Relaxed surfaces of PbIn2O5 (Cmcm)

Miller indices refer to the conventional cell with roughly a = 4.2 Å, b = 11.0 Å, c = 10.9 Å. A slab's termination, or an adsorbate's site, needn't be the most stable one. Unless it was free, the lattice is the bulk crystal's, which may come from another functional.

A (110) slab (12 In, 30 O and 6 Pb atoms), relaxed in r2SCAN:
48
Lattice="5.8068 0 0 0 10.7618 0 0 0 24.3712" pbc="T T F"
O 1.607 6.223 7.222
O 1.607 9.919 7.222
O 2.285 2.69 7.582
Pb 2.629 8.071 7.729
In 3.058 0.685 7.962
In 3.058 4.696 7.962
O 4.08 6.597 8.141
O 4.08 9.546 8.141
O 5.043 1.189 8.379
O 5.043 4.192 8.379
In 0.163 6.09 8.845
In 0.163 10.053 8.845
Pb 0.591 2.69 8.974
O 1.118 8.071 9.318
O 1.695 0.784 9.57
O 1.695 4.597 9.57
O 5.695 6.227 11.016
O 5.695 9.916 11.016
O 0.528 2.69 11.23
Pb 1.061 8.071 11.538
In 1.501 0.695 11.697
In 1.501 4.686 11.697
O 2.419 6.585 12.081
O 2.419 9.557 12.081
O 3.436 1.205 12.291
O 3.436 4.176 12.291
In 4.354 6.076 12.674
In 4.354 10.067 12.674
Pb 4.794 2.69 12.833
O 5.327 8.071 13.141
O 0.161 0.846 13.356
O 0.161 4.535 13.356
O 4.161 6.165 14.801
O 4.161 9.978 14.801
O 4.738 2.69 15.053
Pb 5.265 8.071 15.397
In 5.693 0.709 15.526
In 5.693 4.672 15.526
O 0.813 6.57 15.992
O 0.813 9.573 15.992
O 1.775 1.216 16.23
O 1.775 4.165 16.23
In 2.797 6.066 16.409
In 2.797 10.077 16.409
Pb 3.227 2.69 16.642
O 3.571 8.071 16.789
O 4.249 0.842 17.149
O 4.249 4.538 17.149

A (100) slab (20 In, 50 O and 10 Pb atoms), relaxed in r2SCAN:
80
Lattice="10.7618 0 0 0 10.8701 0 0 0 22.5974" pbc="T T F"
O 6.58 0.467 6.996
O 9.563 0.467 6.996
O 1.199 10.403 6.996
O 4.182 10.403 6.996
Pb 8.071 1.971 7.245
O 2.69 2.402 7.226
O 6.228 3.121 7.167
O 9.914 3.121 7.167
O 0.847 7.749 7.167
O 4.533 7.749 7.167
O 8.071 8.468 7.226
Pb 2.69 8.899 7.245
In 0.691 1.543 7.277
In 4.69 1.543 7.277
In 6.072 9.327 7.277
In 10.071 9.327 7.277
Pb 2.69 3.422 9.189
In 6.088 3.922 9.211
In 10.055 3.922 9.211
O 1.201 4.904 9.173
O 4.18 4.904 9.173
O 6.582 5.966 9.173
O 9.561 5.966 9.173
In 0.707 6.948 9.211
In 4.674 6.948 9.211
Pb 8.071 7.448 9.189
O 0.787 2.169 9.286
O 4.594 2.169 9.286
O 8.071 2.837 9.254
O 2.69 8.033 9.254
O 6.168 8.701 9.286
O 9.975 8.701 9.286
O 6.591 0.521 11.299
O 9.551 0.521 11.299
In 0.691 1.52 11.299
In 4.69 1.52 11.299
Pb 8.071 2.011 11.299
O 2.69 2.609 11.299
O 6.236 3.306 11.299
O 9.907 3.306 11.299
O 0.855 7.564 11.299
O 4.526 7.564 11.299
O 8.071 8.261 11.299
Pb 2.69 8.859 11.299
In 6.072 9.35 11.299
In 10.071 9.35 11.299
O 1.21 10.349 11.299
O 4.171 10.349 11.299
O 0.787 2.169 13.311
O 4.594 2.169 13.311
O 8.071 2.837 13.343
O 2.69 8.033 13.343
O 6.168 8.701 13.311
O 9.975 8.701 13.311
Pb 2.69 3.422 13.408
In 6.088 3.922 13.386
In 10.055 3.922 13.386
O 1.201 4.904 13.424
O 4.18 4.904 13.424
O 6.582 5.966 13.424
O 9.561 5.966 13.424
In 0.707 6.948 13.386
In 4.674 6.948 13.386
Pb 8.071 7.448 13.408
In 0.691 1.543 15.32
In 4.69 1.543 15.32
In 6.072 9.327 15.32
In 10.071 9.327 15.32
Pb 8.071 1.971 15.353
O 2.69 2.402 15.371
O 6.228 3.121 15.43
O 9.914 3.121 15.43
O 0.847 7.749 15.43
O 4.533 7.749 15.43
O 8.071 8.468 15.371
Pb 2.69 8.899 15.353
O 6.58 0.467 15.601
O 9.563 0.467 15.601
O 1.199 10.403 15.601
O 4.182 10.403 15.601
